Computed properties of BaSrZr2As4 (P-3m1)

BaSrZr2As4 was modelled from BaHfAs2 (P63/mmc; itself a constructed crystal) by replacing Hf by Zr, then making a 2 + 2 superlattice of Ba and Sr (0001) planes (on the ordered crystal's own axes).

How was it computed?
r2SCAN: meta-GGA DFT (VASP), gave the structure
HSE06: hybrid DFT (VASP), at the r2SCAN geometry
PBEsol: plane-wave DFT (VASP), relaxed for itself
SevenNet-0: machine-learned potential, relaxed for itself

Computing times, on virtual CPUs of a shared AMD EPYC server
Method | k-points | One run
r2SCAN (VASP) | 9×9×1 | not given
r2SCAN (GPAW) | 9×9×1 | 20 min on 8 CPUs
PBEsol (VASP) | 9×9×1 | not given
HSE06 (VASP) | 8×8×1 | not given
SevenNet-0 | n/a | under 1 s on 1 CPU
One run is the wall time to compute the 16-atom cell from scratch, at fixed geometry with those k-points, plus any analysis of its bands, orbitals and charges, which differs between methods. HSE06 (VASP) takes its exact exchange from every second k-point along each axis.

HSE06 tends to make a metal's bands too wide and its moments too large, so a GGA is often nearer to measurement. The density of states is a broadened average over interpolated bands, and can be 20% or more from the value at the Fermi level itself.

Where are the atoms?
The crystal is trigonal (P-3m1). Its primitive cell in POSCAR format:
BaSrZr2As4
1.0
4.061 0 0
-2.0305 3.517 0
0 0 28.9787
As Sr Ba Zr
8 2 2 4
Direct
0.6667 0.3333 0.3014
0.6667 0.3333 0.8014
0.3333 0.6667 0.1986
0.3333 0.6667 0.6986
0.3333 0.6667 0.058
0.3333 0.6667 0.5448
0.6667 0.3333 0.442
0.6667 0.3333 0.9552
0.6667 0.3333 0.1283
0.3333 0.6667 0.3717
0.6667 0.3333 0.6217
0.3333 0.6667 0.8783
0 0 0.0068
0 0 0.4932
0 0 0.25
0 0 0.75

What is known of its stability?
At 0 K, SevenNet-0 finds no imaginary vibration in a supercell of 64 atoms.

What does the calculation predict?
Property | r2SCAN | HSE06 | PBEsol | SevenNet-0
Formation energy (eV/atom) | −1.355 | n/a | −1.147 | −1.120
Volume per atom (Å³) | 25.87 | n/a | 24.86 | 26.42
Bulk modulus (GPa) | n/a | n/a | n/a | 57
Density of states within 0.4 eV of E_F (states/eV per atom) | 0.16 | 0.12 | 0.22 | n/a

It has no band gap in r2SCAN, and the states at the Fermi level are mainly As p and Zr d. It has none in HSE06 either.